Relaxed surfaces of Cu5Na5O6F2 (P21/m)

Miller indices refer to the conventional cell with roughly a = 6.3 Å, b = 2.9 Å, c = 22.7 Å, beta = 90.3°. A slab's termination, or an adsorbate's site, needn't be the most stable one. Unless it was free, the lattice is the bulk crystal's, which may come from another functional.

A (001) slab (10 Cu, 4 F, 10 Na and 12 O atoms, net moment 4 μB), relaxed in r2SCAN with the first 19 atoms held:
36
Lattice="2.91 0 0 0 6.2691 0 0 0 35.5369" pbc="T T F"
Na 2.183 5.759 12.503
O 0.728 3.901 12.825
Cu 2.183 2.568 12.864
O 0.728 1.262 12.987
Cu 0.728 4.14 14.656
Cu 0.728 0.984 14.781
O 0.728 4.344 16.491
O 0.728 0.741 16.601
Cu 2.183 5.674 16.551
Na 2.183 2.561 16.826
F 2.183 2.558 19.049
Na 0.728 0.941 19.08
Na 0.728 4.144 19.123
F 2.183 5.664 19.245
F 0.728 1.008 21.385
Na 2.183 2.529 21.507
Na 2.183 5.731 21.55
F 0.728 4.114 21.581
Na 0.728 4.111 23.804
O 0.728 0.324 7.4
Na 2.183 2.235 7.544
Cu 2.183 5.408 7.528
O 0.728 4.211 7.678
O 2.183 2.059 9.917
Cu 0.728 0.856 10.055
Na 0.728 3.985 10.06
O 2.183 5.929 10.251
Cu 0.728 0.983 24.075
O 2.183 2.319 24.085
O 2.183 5.913 24.078
Cu 2.183 2.534 25.912
Cu 2.183 5.697 25.906
O 2.183 2.775 27.735
Cu 0.728 4.116 27.725
O 2.183 5.458 27.73
Na 0.728 0.981 28.09

A (001) slab (10 Cu, 4 F, 10 Na and 12 O atoms, net moment 4 μB), relaxed in r2SCAN with the first 19 atoms held:
36
Lattice="2.91 0 0 0 6.2691 0 0 0 35.571" pbc="T T F"
Na 0.728 3.708 12.165
Cu 0.728 0.595 12.44
O 2.183 5.529 12.39
O 2.183 1.926 12.5
Cu 2.183 5.285 14.21
Cu 2.183 2.129 14.334
O 2.183 5.007 16.003
Cu 0.728 3.701 16.127
O 2.183 2.369 16.166
Na 0.728 0.511 16.488
O 0.728 0.34 18.745
Na 2.183 2.294 18.888
Cu 2.183 5.408 18.92
O 0.728 4.204 19.054
O 2.183 2.065 21.272
Cu 0.728 0.862 21.406
Na 0.728 3.975 21.438
O 2.183 5.929 21.581
Na 2.183 5.759 23.838
Na 0.728 0.588 7.473
F 2.183 2.166 7.49
Na 0.728 3.725 7.528
F 2.183 5.282 7.496
F 0.728 0.593 9.756
Na 2.183 2.123 9.867
F 0.728 3.718 9.935
Na 2.183 5.325 9.895
O 0.728 3.899 24.147
Cu 2.183 2.566 24.187
O 0.728 1.261 24.32
Cu 0.728 4.126 25.98
Cu 0.728 1.001 26.117
O 0.728 4.344 27.81
O 0.728 0.747 27.935
Cu 2.183 5.68 27.87
Na 2.183 2.562 28.22
